Relaxed structures: P63/m Si3N4(10-10) on P4/nmm SrHBr(001)

4 cells of Si3N4(10-10) on 5 of SrHBr(001), with [0001] along [110]; the film is strained by +2.6% and −2.0% in the plane and +0.2% along its normal. The learned potential PET-MAD placed the film on the substrate, for up to three pairs of terminations. DFT then relaxed up to 6 Å on each side of the interface, with the rest of the substrate held and the rest of the film rigid, and the same atoms of each slab alone.

The interface (30 Br, 30 H, 96 N, 72 Si and 30 Sr atoms), relaxed in r2SCAN+rVV10:
258
Lattice="4.2132 4.2132 0 -12.6396 8.4264 0 0 0 53.76" pbc="T T F"
Br -6.32 4.216 6.78
Br -2.107 4.216 6.78
Br 2.106 4.216 6.78
Br -10.533 8.429 6.78
Br -6.32 8.429 6.78
Sr 0.001 2.108 8.056
Sr -8.425 6.322 8.056
Sr -4.212 6.322 8.056
Sr 0.001 6.322 8.056
Sr -8.425 10.535 8.056
H 0.002 0.003 9.394
H -2.112 2.108 9.393
H 2.102 2.108 9.393
H -4.211 4.216 9.394
H 0.002 4.216 9.394
H -6.325 6.321 9.393
H -2.112 6.321 9.393
H -8.424 8.429 9.394
H -4.211 8.429 9.394
H -6.325 10.534 9.393
Sr -2.113 4.215 10.743
Sr 2.1 4.215 10.743
Sr -10.54 8.429 10.743
Sr -6.327 8.429 10.743
Sr -2.113 8.429 10.743
Br 0 2.107 11.92
Br -8.426 6.32 11.92
Br -4.213 6.32 11.92
Br 0 6.32 11.92
Br -8.426 10.533 11.92
Br -6.32 4.213 14.116
Br -2.107 4.213 14.116
Br 2.107 4.213 14.116
Br -10.533 8.426 14.116
Br -6.32 8.426 14.116
Sr 0 2.107 15.278
Sr -8.426 6.32 15.278
Sr -4.213 6.32 15.278
Sr 0 6.32 15.278
Sr -8.426 10.533 15.278
H 0 0 16.64
H -2.107 2.107 16.64
H 2.107 2.107 16.64
H -4.213 4.213 16.64
H 0 4.213 16.64
H -6.32 6.32 16.64
H -2.107 6.32 16.64
H -8.426 8.426 16.64
H -4.213 8.426 16.64
H -6.32 10.533 16.64
Sr -6.32 4.213 18.001
Sr -2.107 4.213 18.001
Sr 2.107 4.213 18.001
Sr -10.533 8.426 18.001
Sr -6.32 8.426 18.001
Br 0 2.107 19.163
Br -8.426 6.32 19.163
Br -4.213 6.32 19.163
Br 0 6.32 19.163
Br -8.426 10.533 19.163
Br -6.32 4.213 21.359
Br -2.107 4.213 21.359
Br 2.107 4.213 21.359
Br -10.533 8.426 21.359
Br -6.32 8.426 21.359
Sr -8.408 6.3 22.43
Sr -8.437 10.542 22.43
Sr -0.051 2.156 22.464
Sr -4.166 6.271 22.47
Sr 0 6.318 22.799
H -8.423 8.416 23.78
H -6.313 10.528 23.78
H -1.976 1.977 23.915
H 0.13 4.081 23.91
H -4.342 4.335 23.907
H -6.303 6.38 23.868
H -2.23 6.448 23.902
H -12.576 8.448 23.854
H -4.277 8.406 23.867
H -10.557 10.467 23.854
Sr 2.163 4.153 25.038
Sr -6.371 4.26 25.048
Sr -10.451 8.341 25.081
Sr -6.412 8.515 25.129
Br 0 6.306 26.262
Br -8.456 10.558 26.324
Br -8.385 6.273 26.387
Br 0.192 1.904 26.729
Br -4.423 6.518 26.656
Sr -2.098 4.189 27.252
Si -4.597 6.686 29.042
Si 0.643 1.446 29.053
N -3.095 3.089 29.335
N -5.042 5.067 29.35
N -1 5.185 29.335
N -8.389 8.353 29.318
N -10.39 10.318 29.318
N -6.263 10.477 29.318
N -8.227 12.48 29.319
N -2.978 7.13 29.35
N -5.673 7.761 29.693
N -0.42 2.509 29.785
Si 2.948 3.355 29.86
Si -6.548 4.423 29.851
N 1.751 4.551 29.882
N -7.724 5.599 29.874
Si -2.085 2.056 30.14
Si 0.033 4.174 30.14
Si -7.364 7.346 30.079
Si -5.257 9.453 30.08
Si -3.981 4.055 30.318
Si -1.966 6.071 30.319
Si -9.363 9.221 30.256
Si -7.131 11.451 30.257
N -1.223 7.526 31.194
N -8.654 10.744 31.151
N -3.111 5.199 31.327
N -10.513 8.389 31.306
N -7.492 7.493 31.832
N -5.405 9.58 31.833
N -2.273 2.253 31.856
N -0.165 4.362 31.857
Si -8.627 6.502 32.716
Si -6.515 8.603 32.729
Si -1.268 3.356 32.753
Si 0.85 5.452 32.751
Si -3.343 5.431 33.023
Si -1.271 7.573 33.014
Si -10.712 8.588 33.003
Si -8.648 10.737 32.983
N -4.983 4.973 33.439
N -2.884 7.071 33.439
N -10.259 10.237 33.437
N -8.148 12.348 33.437
N -0.155 6.459 33.716
N -9.61 7.488 33.743
N -7.528 9.619 33.698
N -0.308 2.395 33.803
N -2.246 4.338 33.759
N 1.801 4.499 33.805
N -7.669 5.543 33.791
N -5.574 7.661 33.82
Si -0.808 0.787 34.248
Si 1.299 2.893 34.248
Si -6.074 6.053 34.248
Si -3.968 8.16 34.248
Si -2.082 4.178 35.45
Si 0.025 6.285 35.45
Si -9.455 7.338 35.45
Si -7.348 9.444 35.45
N -2.59 2.581 35.947
N -0.484 4.688 35.947
N -7.857 7.848 35.947
N -5.75 9.954 35.947
N -0.657 0.64 35.96
N 1.45 2.747 35.96
N -5.923 5.906 35.96
N -3.817 8.013 35.96
N -3.186 5.283 36.178
N -1.079 7.389 36.178
N -10.559 8.443 36.178
N -8.452 10.549 36.178
Si -4.801 4.791 36.632
Si -2.695 6.897 36.632
Si -10.068 10.057 36.632
Si -7.961 12.164 36.632
Si -1.626 1.609 37
Si 0.481 3.716 37
Si -6.892 6.876 37
Si -4.786 8.982 37
N -0.602 2.691 37.928
N 1.505 4.798 37.928
N -7.975 5.851 37.928
N -5.868 7.958 37.928
N -4.917 4.903 38.359
N -2.811 7.01 38.359
N -10.184 10.169 38.359
N -8.078 12.276 38.359
Si -3.895 5.987 39.285
Si -1.789 8.094 39.285
Si -11.268 9.147 39.285
Si -9.162 11.254 39.285
Si -0.719 2.806 39.654
Si 1.388 4.912 39.654
Si -8.092 5.966 39.654
Si -5.985 8.072 39.654
N -2.337 2.319 40.104
N -0.231 4.426 40.104
N -7.604 7.585 40.104
N -5.497 9.692 40.104
N 0.404 1.69 40.327
N 2.51 3.797 40.327
N -6.969 4.85 40.327
N -2.931 5.016 40.341
N -4.863 6.957 40.327
N -0.824 7.123 40.341
N -10.304 8.176 40.341
N -8.197 10.283 40.341
Si -3.441 3.42 40.838
Si -1.334 5.527 40.838
Si -8.707 8.687 40.838
Si -6.601 10.793 40.838
Si 0.552 1.545 42.041
Si 2.658 3.651 42.041
Si -6.822 4.705 42.041
Si -4.715 6.811 42.041
N -5.217 5.207 42.46
N -3.111 7.313 42.46
N -10.484 10.473 42.46
N -8.377 12.58 42.46
N -3.252 3.239 42.558
N -1.146 5.346 42.558
N -8.519 8.506 42.558
N -6.412 10.612 42.558
N -0.518 2.612 42.91
N 1.588 4.719 42.91
N -7.891 5.772 42.91
N -5.785 7.879 42.91
Si -2.159 2.145 43.321
Si -0.052 4.252 43.321
Si -7.426 7.412 43.321
Si -5.319 9.519 43.321
Si -4.264 4.251 43.508
Si -2.158 6.358 43.508
Si -9.531 9.518 43.508
Si -7.424 11.624 43.508
N -3.261 5.354 44.374
N -1.154 7.46 44.374
N -10.634 8.514 44.374
N -8.527 10.62 44.374
N -2.282 2.271 45.117
N -0.175 4.378 45.117
N -7.548 7.538 45.117
N -5.442 9.644 45.117
Si -1.64 3.737 46.085
Si -3.575 5.671 46.07
Si 0.467 5.844 46.085
Si -9.013 6.897 46.085
Si -1.469 7.777 46.07
Si -10.948 8.831 46.07
Si -6.906 9.004 46.085
Si -8.842 10.937 46.07
N -0.043 0.032 46.232
N 2.064 2.138 46.232
N -5.309 5.298 46.232
N -3.203 7.405 46.232
Si -1.211 1.2 46.467
Si 0.896 3.306 46.467
Si -6.477 6.466 46.467
Si -4.371 8.573 46.467
N -2.597 4.696 46.944
N -0.49 6.803 46.944
N -9.97 7.856 46.944
N -7.863 9.963 46.944
N -0.577 2.672 47.018
N 1.53 4.779 47.018
N -7.95 5.832 47.018
N -5.843 7.939 47.018

The strained slab of P63/m Si3N4(10-10) alone (96 N and 72 Si atoms), relaxed in r2SCAN+rVV10:
168
Lattice="4.2132 4.2132 0 -12.6396 8.4264 0 0 0 32" pbc="T T F"
N -4.944 4.921 7.116
N -2.837 7.027 7.116
N -10.21 10.187 7.117
N -8.103 12.294 7.116
N -2.927 2.905 7.196
N -0.82 5.012 7.196
N -8.193 8.172 7.196
N -6.086 10.278 7.196
Si 0.946 1.137 7.643
Si 3.053 3.244 7.643
Si -6.427 4.297 7.642
Si -4.32 6.404 7.643
N -0.214 2.299 7.909
N 1.892 4.405 7.909
N -7.588 5.458 7.909
N -5.481 7.565 7.909
Si -1.952 1.929 8.06
Si -3.881 3.858 8.059
Si 0.155 4.036 8.06
Si -1.774 5.965 8.059
Si -7.218 7.196 8.06
Si -9.147 9.125 8.059
Si -5.112 9.302 8.06
Si -7.041 11.231 8.059
N -3.234 5.318 9.023
N -1.127 7.425 9.023
N -10.607 8.478 9.023
N -8.501 10.584 9.023
N -2.26 2.237 9.765
N -0.153 4.344 9.765
N -7.526 7.504 9.766
N -5.42 9.611 9.765
Si -1.257 3.341 10.63
Si 0.849 5.448 10.63
Si -8.63 6.501 10.63
Si -6.524 8.608 10.63
Si -3.36 5.445 10.816
Si -1.253 7.551 10.816
Si -10.733 8.605 10.816
Si -8.626 10.711 10.816
N -5.002 4.98 11.234
N -2.895 7.087 11.234
N -10.269 10.247 11.234
N -8.162 12.353 11.235
N -2.268 4.354 11.588
N -0.161 6.461 11.588
N -9.641 7.514 11.588
N -7.534 9.621 11.588
N -0.306 2.388 11.692
N 1.801 4.495 11.692
N -7.679 5.548 11.692
N -5.572 7.655 11.692
Si -0.807 0.782 12.103
Si 1.3 2.888 12.103
Si -6.073 6.048 12.103
Si -3.967 8.155 12.103
Si -2.081 4.173 13.305
Si 0.026 6.28 13.305
Si -9.454 7.333 13.305
Si -7.347 9.439 13.305
N -0.656 0.635 13.815
N -2.589 2.576 13.802
N 1.451 2.742 13.815
N -0.483 4.683 13.802
N -5.922 5.902 13.815
N -7.856 7.843 13.802
N -3.816 8.008 13.815
N -5.749 9.95 13.802
N -3.185 5.278 14.033
N -1.078 7.384 14.033
N -10.558 8.438 14.033
N -8.451 10.544 14.033
Si -4.8 4.786 14.487
Si -2.694 6.893 14.487
Si -10.067 10.052 14.487
Si -7.96 12.159 14.487
Si -1.625 1.604 14.855
Si 0.482 3.711 14.855
Si -6.891 6.871 14.855
Si -4.785 8.977 14.855
N -0.6 2.686 15.783
N 1.506 4.793 15.783
N -7.974 5.846 15.783
N -5.867 7.953 15.783
N -4.916 4.898 16.214
N -2.81 7.004 16.214
N -10.183 10.164 16.214
N -8.076 12.271 16.214
Si -3.894 5.982 17.141
Si -1.788 8.089 17.141
Si -11.267 9.142 17.141
Si -9.161 11.249 17.141
Si -0.717 2.801 17.51
Si 1.389 4.907 17.51
Si -8.091 5.961 17.51
Si -5.984 8.067 17.51
N -2.336 2.314 17.959
N -0.23 4.42 17.959
N -7.603 7.58 17.959
N -5.496 9.687 17.959
N 0.405 1.685 18.183
N 2.511 3.792 18.183
N -6.968 4.845 18.183
N -2.93 5.011 18.196
N -4.862 6.952 18.183
N -0.823 7.118 18.196
N -10.303 8.171 18.196
N -8.196 10.278 18.196
Si -3.44 3.415 18.694
Si -1.333 5.522 18.694
Si -8.706 8.682 18.694
Si -6.6 10.788 18.694
Si 0.553 1.54 19.896
Si 2.659 3.646 19.896
Si -6.821 4.7 19.896
Si -4.714 6.806 19.896
N -5.216 5.202 20.315
N -3.11 7.308 20.315
N -10.483 10.468 20.315
N -8.376 12.575 20.315
N -3.251 3.234 20.413
N -1.145 5.341 20.413
N -8.518 8.501 20.413
N -6.411 10.607 20.413
N -0.517 2.607 20.766
N 1.59 4.714 20.766
N -7.89 5.767 20.766
N -5.784 7.874 20.766
Si -2.158 2.14 21.176
Si -0.051 4.247 21.176
Si -7.424 7.407 21.176
Si -5.318 9.514 21.176
Si -4.263 4.246 21.363
Si -2.157 6.353 21.363
Si -9.53 9.512 21.363
Si -7.423 11.619 21.363
N -3.26 5.349 22.229
N -1.153 7.455 22.229
N -10.633 8.508 22.229
N -8.526 10.615 22.229
N -2.281 2.266 22.973
N -0.174 4.373 22.973
N -7.547 7.533 22.973
N -5.44 9.639 22.973
Si -1.639 3.732 23.94
Si -3.574 5.666 23.925
Si 0.468 5.839 23.94
Si -9.012 6.892 23.94
Si -1.467 7.772 23.925
Si -10.947 8.826 23.925
Si -6.905 8.998 23.94
Si -8.841 10.932 23.925
N 2.065 2.133 24.087
N 4.171 4.24 24.087
N -5.308 5.293 24.087
N -3.202 7.4 24.087
Si -1.21 1.194 24.322
Si 0.897 3.301 24.322
Si -6.476 6.461 24.322
Si -4.37 8.568 24.322
N -2.596 4.691 24.799
N -0.489 6.798 24.799
N -9.969 7.851 24.799
N -7.862 9.958 24.799
N -0.576 2.667 24.873
N 1.531 4.774 24.873
N -7.949 5.827 24.873
N -5.842 7.934 24.873
